Relaxed structures: Fm-3m NaCl(100) on I4/mmm Rb2HgO2(001)

1 cell of NaCl(100) on 1 of Rb2HgO2(001), with [01-1] along [010]; the film is strained by +4.1% and +4.1% in the plane and −1.5% along its normal. The learned potential PET-MAD placed the film on the substrate, for up to three pairs of terminations. DFT then relaxed up to 6 Å on each side of the interface, with the rest of the substrate held and the rest of the film rigid, and the same atoms of each slab alone.

The interface (7 Cl, 3 Hg, 7 Na, 6 O and 6 Rb atoms), relaxed in r2SCAN+rVV10:
29
Lattice="4.0872 0 0 0 4.0872 0 0 0 51.84" pbc="T T F"
Rb 2.05 2.052 6.583
O 0.009 0.011 7.084
Hg 0.004 0.006 9.054
O 0 0 11.022
Rb 2.044 2.044 11.425
Rb 0 0 13.783
O 2.044 2.044 14.186
Hg 2.044 2.044 16.17
O 2.044 2.044 18.154
Rb 0 0 18.556
Rb 2.044 2.044 20.915
O 0 0 21.335
Hg 4.08 4.083 23.306
O 4.074 4.08 25.273
Rb 2.031 2.037 25.559
Na 4.055 4.066 28.629
Cl 2.01 2.021 28.713
Cl 4.051 4.063 31.419
Na 2.007 2.02 31.454
Cl 2.006 2.02 34.188
Na 4.05 4.064 34.188
Na 2.006 2.02 36.922
Cl 4.05 4.064 36.922
Cl 2.006 2.02 39.657
Na 4.05 4.064 39.657
Na 2.019 2.025 42.415
Cl 4.048 4.061 42.384
Na 4.053 4.062 45.082
Cl 2.008 2.016 45.182

The strained slab of Fm-3m NaCl(100) alone (7 Cl and 7 Na atoms), relaxed in r2SCAN+rVV10:
14
Lattice="4.0872 0 0 0 4.0872 0 0 0 30.24" pbc="T T F"
Cl 2.004 2.021 6.863
Na 4.041 4.073 6.959
Na 2.01 2.023 9.621
Cl 4.049 4.065 9.655
Cl 2.003 2.024 12.384
Na 4.047 4.067 12.384
Na 2.003 2.024 15.118
Cl 4.047 4.067 15.118
Cl 2.003 2.024 17.852
Na 4.047 4.067 17.852
Na 2.015 2.029 20.61
Cl 4.045 4.064 20.579
Na 4.05 4.066 23.277
Cl 2.005 2.019 23.377
